Relaxed structures from a DFT study of Si2H6 adsorbed on amorphous Al2O3 with 7.2 OH per nm²

They can include metastable forms and reference structures, such as a clean host or a free molecule. Learned potentials proposed many of the starting structures, and made any amorphous part.

A slab (Al36H20O61Si2), relaxed in r2SCAN+rVV10 with the first 52 atoms held:
119
Lattice="10.3634 0 0 -0.0736 10.699 0 0 0 33" pbc="T T F"
H 0.559 4.656 5
H 9.607 0.713 5.199
H 5.632 10.403 5.731
O 0.467 5.129 5.829
O 9.748 10.666 5.761
H 9.216 6.821 6.071
O 5.081 10.394 6.52
H 5.85 3.325 6.611
H 1.074 0.032 6.696
O 8.667 6.339 6.703
O 9.895 2.857 6.856
O 7.309 9.059 6.923
O 7.394 1.112 7.008
O 5.21 2.731 7.013
O 2.407 3.369 7.13
Al 9.449 4.684 7.081
Al 1.776 5.05 7.104
O 2.843 6.349 7.106
Al 8.641 10.293 7.097
O 1.708 0.529 7.281
Al 1.059 2.227 7.485
Al 5.694 1.061 7.626
O 7.882 4.029 7.639
O 9.609 8.793 7.656
Al 5.698 9.097 7.78
Al 8.473 2.212 7.85
Al 8.071 7.673 7.858
O 3.776 9.044 8.201
Al 3.864 3.176 8.336
O 0.419 4.942 8.326
O 9.387 0.712 8.424
Al 3.141 7.388 8.432
O 4.031 1.361 8.509
O 6.329 7.542 8.528
Al 2.936 10.63 8.5
O 5.972 10.427 8.972
Al 6.879 4.149 9.114
O 0.801 2.328 9.245
O 5.134 4.168 9.174
Al 10.305 8.272 9.16
O 1.593 7.613 9.329
O 9.011 7.104 9.36
O 7.605 2.534 9.503
O 2.728 4.054 9.619
Al 0.226 0.58 9.739
O 4.096 6.629 9.674
Al 0.954 4.024 9.782
O 1.936 10.629 9.955
O 7.274 5.504 10.122
Al 5.875 6.843 10.183
O 9.971 9.604 10.252
Al 4.009 4.947 10.604
Al 5.887 10.12 10.639
Al 8.893 5.935 10.702
O 10.054 4.545 10.954
Al 8.017 1.819 11.089
Al 1.987 7.267 11.082
O 9.743 1.324 11.22
O 6.373 8.449 11.191
O 4.386 10.537 11.489
O 6.882 0.561 11.572
O 2.479 5.652 11.572
O 5.233 5.974 11.623
O 0.263 7.415 11.658
Al 2.554 10.396 11.681
O 4.516 3.568 11.767
Al 10.098 9.119 11.897
O 2.729 8.534 12.059
O 7.64 3.123 12.189
O 2.306 1.431 12.303
O 8.607 5.919 12.514
O 0.883 10.221 12.535
Al 0.406 1.2 12.719
Al 3.49 2.587 12.827
Al 6.012 3.334 12.781
Al 9.668 4.357 12.81
Al 7.063 8.504 12.872
Al 5.352 0.236 13.028
O 8.815 8.609 12.954
O 0.296 2.911 13.346
Al 2.263 5.361 13.315
Al 5.124 6.144 13.328
O 5.07 1.91 13.493
O 0.542 5.51 13.534
Al 9.95 7.036 13.46
H 1.241 3.25 13.663
O 2.621 3.743 13.788
O 6.487 7.145 13.807
O 6.624 9.995 13.771
O 6.043 4.715 13.919
O 3.487 6.579 13.889
Al 2.839 8.345 13.933
O 3.921 9.953 13.89
O 9.422 0.902 13.956
Al 7.639 5.626 14.098
O 0.973 8.042 14.17
O 8.658 4.135 14.359
Al 8.032 10.651 14.66
Al 9.174 2.504 14.857
O 8.847 6.741 14.944
H 3.943 10.054 14.859
H 2.158 1.183 15.037
H 0.82 8.391 15.058
O 7.599 1.57 15.337
H 8.55 7.59 15.338
O 2.952 8.673 15.696
O 8.408 9.393 15.791
H 6.905 1.809 15.951
O 10.176 2.447 16.265
H 2.959 7.948 16.32
Si 2.615 1.321 16.442
H 4.046 0.882 16.452
H 8.981 9.594 16.535
H 0.086 3.265 16.68
H 2.609 2.743 16.861
H 0.393 9.78 17.035
Si 1.314 10.622 17.846
H 2.191 9.694 18.605
H 0.566 0.682 18.822

A slab (Al36H20O61Si2), relaxed in r2SCAN+rVV10 with the first 52 atoms held:
119
Lattice="10.3634 0 0 -0.0736 10.699 0 0 0 33" pbc="T T F"
H 0.559 4.656 5
H 9.607 0.713 5.199
H 5.632 10.403 5.731
O 0.467 5.129 5.829
O 9.748 10.666 5.761
H 9.216 6.821 6.071
O 5.081 10.394 6.52
H 5.85 3.325 6.611
H 1.074 0.032 6.696
O 8.667 6.339 6.703
O 9.895 2.857 6.856
O 7.309 9.059 6.923
O 7.394 1.112 7.008
O 5.21 2.731 7.013
O 2.407 3.369 7.13
Al 9.449 4.684 7.081
Al 1.776 5.05 7.104
O 2.843 6.349 7.106
Al 8.641 10.293 7.097
O 1.708 0.529 7.281
Al 1.059 2.227 7.485
Al 5.694 1.061 7.626
O 7.882 4.029 7.639
O 9.609 8.793 7.656
Al 5.698 9.097 7.78
Al 8.473 2.212 7.85
Al 8.071 7.673 7.858
O 3.776 9.044 8.201
Al 3.864 3.176 8.336
O 0.419 4.942 8.326
O 9.387 0.712 8.424
Al 3.141 7.388 8.432
O 4.031 1.361 8.509
O 6.329 7.542 8.528
Al 2.936 10.63 8.5
O 5.972 10.427 8.972
Al 6.879 4.149 9.114
O 0.801 2.328 9.245
O 5.134 4.168 9.174
Al 10.305 8.272 9.16
O 1.593 7.613 9.329
O 9.011 7.104 9.36
O 7.605 2.534 9.503
O 2.728 4.054 9.619
Al 0.226 0.58 9.739
O 4.096 6.629 9.674
Al 0.954 4.024 9.782
O 1.936 10.629 9.955
O 7.274 5.504 10.122
Al 5.875 6.843 10.183
O 9.971 9.604 10.252
Al 4.009 4.947 10.604
Al 5.887 10.12 10.639
Al 8.894 5.935 10.702
O 10.054 4.545 10.954
Al 8.016 1.819 11.089
Al 1.987 7.267 11.082
O 9.743 1.324 11.22
O 6.373 8.449 11.191
O 4.386 10.537 11.488
O 6.881 0.561 11.572
O 2.478 5.652 11.572
O 5.233 5.974 11.623
O 0.263 7.414 11.657
Al 2.554 10.396 11.681
O 4.516 3.568 11.767
Al 10.098 9.119 11.897
O 2.729 8.534 12.06
O 7.639 3.122 12.189
O 2.306 1.43 12.303
O 8.607 5.919 12.514
O 0.883 10.221 12.535
Al 0.405 1.2 12.719
Al 3.489 2.587 12.827
Al 6.011 3.334 12.781
Al 9.668 4.357 12.811
Al 7.062 8.504 12.872
Al 5.352 0.236 13.027
O 8.814 8.609 12.954
O 0.296 2.911 13.346
Al 2.264 5.361 13.315
Al 5.124 6.144 13.328
O 5.069 1.91 13.493
O 0.542 5.511 13.535
Al 9.95 7.036 13.46
H 1.241 3.25 13.664
O 2.62 3.743 13.788
O 6.487 7.144 13.807
O 6.624 9.995 13.771
O 6.043 4.714 13.919
O 3.486 6.579 13.89
Al 2.838 8.346 13.934
O 3.92 9.954 13.89
O 9.421 0.903 13.956
Al 7.638 5.626 14.098
O 0.971 8.042 14.17
O 8.658 4.135 14.359
Al 8.032 10.65 14.659
Al 9.173 2.504 14.857
O 8.847 6.74 14.944
H 3.943 10.057 14.858
H 2.158 1.183 15.037
H 0.813 8.4 15.053
O 7.598 1.569 15.337
H 8.55 7.589 15.338
O 2.953 8.675 15.695
O 8.41 9.392 15.79
H 6.903 1.807 15.951
O 10.174 2.445 16.265
H 2.943 7.952 16.322
Si 2.613 1.32 16.443
H 4.045 0.881 16.454
H 8.982 9.594 16.534
H 0.082 3.262 16.684
H 2.605 2.74 16.864
H 0.396 9.772 17.028
Si 1.312 10.616 17.843
H 2.19 9.69 18.603
H 0.558 0.673 18.817

A slab (Al36H20O61Si2), relaxed in r2SCAN+rVV10 with the first 52 atoms held:
119
Lattice="10.3634 0 0 -0.0736 10.699 0 0 0 33" pbc="T T F"
H 0.559 4.656 5
H 9.607 0.713 5.199
H 5.632 10.403 5.731
O 0.467 5.129 5.829
O 9.748 10.666 5.761
H 9.216 6.821 6.071
O 5.081 10.394 6.52
H 5.85 3.325 6.611
H 1.074 0.032 6.696
O 8.667 6.339 6.703
O 9.895 2.857 6.856
O 7.309 9.059 6.923
O 7.394 1.112 7.008
O 5.21 2.731 7.013
O 2.407 3.369 7.13
Al 9.449 4.684 7.081
Al 1.776 5.05 7.104
O 2.843 6.349 7.106
Al 8.641 10.293 7.097
O 1.708 0.529 7.281
Al 1.059 2.227 7.485
Al 5.694 1.061 7.626
O 7.882 4.029 7.639
O 9.609 8.793 7.656
Al 5.698 9.097 7.78
Al 8.473 2.212 7.85
Al 8.071 7.673 7.858
O 3.776 9.044 8.201
Al 3.864 3.176 8.336
O 0.419 4.942 8.326
O 9.387 0.712 8.424
Al 3.141 7.388 8.432
O 4.031 1.361 8.509
O 6.329 7.542 8.528
Al 2.936 10.63 8.5
O 5.972 10.427 8.972
Al 6.879 4.149 9.114
O 0.801 2.328 9.245
O 5.134 4.168 9.174
Al 10.305 8.272 9.16
O 1.593 7.613 9.329
O 9.011 7.104 9.36
O 7.605 2.534 9.503
O 2.728 4.054 9.619
Al 0.226 0.58 9.739
O 4.096 6.629 9.674
Al 0.954 4.024 9.782
O 1.936 10.629 9.955
O 7.274 5.504 10.122
Al 5.875 6.843 10.183
O 9.971 9.604 10.252
Al 4.009 4.947 10.604
Al 5.889 10.123 10.642
Al 8.892 5.936 10.7
O 10.051 4.546 10.949
Al 8.019 1.817 11.087
Al 1.988 7.266 11.082
O 9.745 1.322 11.22
O 6.373 8.45 11.191
O 4.39 10.536 11.498
O 6.891 0.556 11.575
O 2.476 5.649 11.57
O 5.233 5.972 11.622
O 0.263 7.418 11.659
Al 2.555 10.393 11.684
O 4.521 3.562 11.76
Al 10.098 9.121 11.898
O 2.733 8.533 12.06
O 7.643 3.122 12.185
O 2.308 1.428 12.305
O 8.607 5.927 12.51
O 0.883 10.222 12.535
Al 0.409 1.201 12.719
Al 3.495 2.583 12.818
Al 6.015 3.333 12.777
Al 9.662 4.358 12.803
Al 7.063 8.505 12.872
Al 5.345 0.23 13.044
O 8.815 8.619 12.962
O 0.297 2.915 13.33
Al 2.263 5.358 13.315
Al 5.124 6.142 13.327
O 5.071 1.91 13.497
O 0.542 5.506 13.53
Al 9.955 7.034 13.459
H 1.229 3.249 13.653
O 2.633 3.74 13.785
O 6.487 7.146 13.806
O 6.627 9.993 13.782
O 6.046 4.714 13.911
O 3.489 6.571 13.881
Al 2.842 8.337 13.936
O 3.902 9.966 13.901
O 9.429 0.916 13.963
Al 7.637 5.631 14.094
O 0.975 8.039 14.166
O 8.65 4.139 14.346
Al 8.048 10.647 14.658
Al 9.161 2.515 14.86
O 8.852 6.737 14.942
H 3.898 10.076 14.87
H 2.071 1.159 15.124
H 0.831 8.369 15.062
O 7.602 1.56 15.346
H 8.571 7.584 15.349
O 2.967 8.631 15.695
O 8.484 9.408 15.792
H 6.888 1.804 15.935
H 4.268 4.182 16.203
O 10.158 2.555 16.269
H 2.983 7.894 16.305
H 3.974 0.828 16.513
Si 2.617 1.467 16.471
H 1.911 4.655 16.463
H 8.929 9.65 16.605
H 10.318 3.419 16.65
Si 3.013 3.74 16.864
H 1.804 0.827 17.528
H 3.212 3.917 18.332

A slab (Al36H20O61Si2), relaxed in r2SCAN+rVV10 with the first 52 atoms held:
119
Lattice="10.3634 0 0 -0.0736 10.699 0 0 0 33" pbc="T T F"
H 0.559 4.656 5
H 9.607 0.713 5.199
H 5.632 10.403 5.731
O 0.467 5.129 5.829
O 9.748 10.666 5.761
H 9.216 6.821 6.071
O 5.081 10.394 6.52
H 5.85 3.325 6.611
H 1.074 0.032 6.696
O 8.667 6.339 6.703
O 9.895 2.857 6.856
O 7.309 9.059 6.923
O 7.394 1.112 7.008
O 5.21 2.731 7.013
O 2.407 3.369 7.13
Al 9.449 4.684 7.081
Al 1.776 5.05 7.104
O 2.843 6.349 7.106
Al 8.641 10.293 7.097
O 1.708 0.529 7.281
Al 1.059 2.227 7.485
Al 5.694 1.061 7.626
O 7.882 4.029 7.639
O 9.609 8.793 7.656
Al 5.698 9.097 7.78
Al 8.473 2.212 7.85
Al 8.071 7.673 7.858
O 3.776 9.044 8.201
Al 3.864 3.176 8.336
O 0.419 4.942 8.326
O 9.387 0.712 8.424
Al 3.141 7.388 8.432
O 4.031 1.361 8.509
O 6.329 7.542 8.528
Al 2.936 10.63 8.5
O 5.972 10.427 8.972
Al 6.879 4.149 9.114
O 0.801 2.328 9.245
O 5.134 4.168 9.174
Al 10.305 8.272 9.16
O 1.593 7.613 9.329
O 9.011 7.104 9.36
O 7.605 2.534 9.503
O 2.728 4.054 9.619
Al 0.226 0.58 9.739
O 4.096 6.629 9.674
Al 0.954 4.024 9.782
O 1.936 10.629 9.955
O 7.274 5.504 10.122
Al 5.875 6.843 10.183
O 9.971 9.604 10.252
Al 4.009 4.947 10.604
Al 5.889 10.123 10.641
Al 8.892 5.936 10.7
O 10.051 4.546 10.95
Al 8.018 1.817 11.087
Al 1.987 7.266 11.083
O 9.745 1.323 11.219
O 6.373 8.449 11.191
O 4.389 10.535 11.497
O 6.89 0.556 11.575
O 2.476 5.648 11.57
O 5.232 5.972 11.622
O 0.263 7.417 11.659
Al 2.554 10.393 11.685
O 4.52 3.563 11.761
Al 10.097 9.121 11.898
O 2.732 8.532 12.061
O 7.641 3.122 12.185
O 2.307 1.429 12.303
O 8.607 5.927 12.51
O 0.882 10.222 12.535
Al 0.408 1.201 12.719
Al 3.494 2.583 12.817
Al 6.014 3.332 12.778
Al 9.663 4.359 12.804
Al 7.063 8.504 12.871
Al 5.345 0.23 13.043
O 8.814 8.619 12.962
O 0.296 2.915 13.332
Al 2.263 5.358 13.314
Al 5.123 6.142 13.327
O 5.07 1.91 13.496
O 0.541 5.506 13.53
Al 9.954 7.035 13.459
H 1.229 3.249 13.655
O 2.631 3.739 13.785
O 6.486 7.145 13.806
O 6.625 9.992 13.781
O 6.045 4.714 13.912
O 3.488 6.571 13.881
Al 2.842 8.337 13.937
O 3.899 9.968 13.9
O 9.428 0.916 13.961
Al 7.636 5.631 14.093
O 0.974 8.039 14.166
O 8.649 4.139 14.345
Al 8.046 10.647 14.655
Al 9.159 2.514 14.858
O 8.85 6.737 14.942
H 3.894 10.081 14.869
H 2.06 1.152 15.119
H 0.827 8.377 15.059
O 7.597 1.56 15.34
H 8.568 7.583 15.349
O 2.969 8.631 15.694
O 8.485 9.409 15.79
H 6.884 1.802 15.931
H 4.248 4.188 16.211
O 10.148 2.553 16.273
H 2.97 7.895 16.305
H 1.884 4.653 16.44
H 3.96 0.836 16.512
Si 2.6 1.467 16.466
H 8.93 9.652 16.603
H 10.304 3.416 16.658
Si 2.985 3.742 16.856
H 1.789 0.824 17.523
H 3.164 3.921 18.326
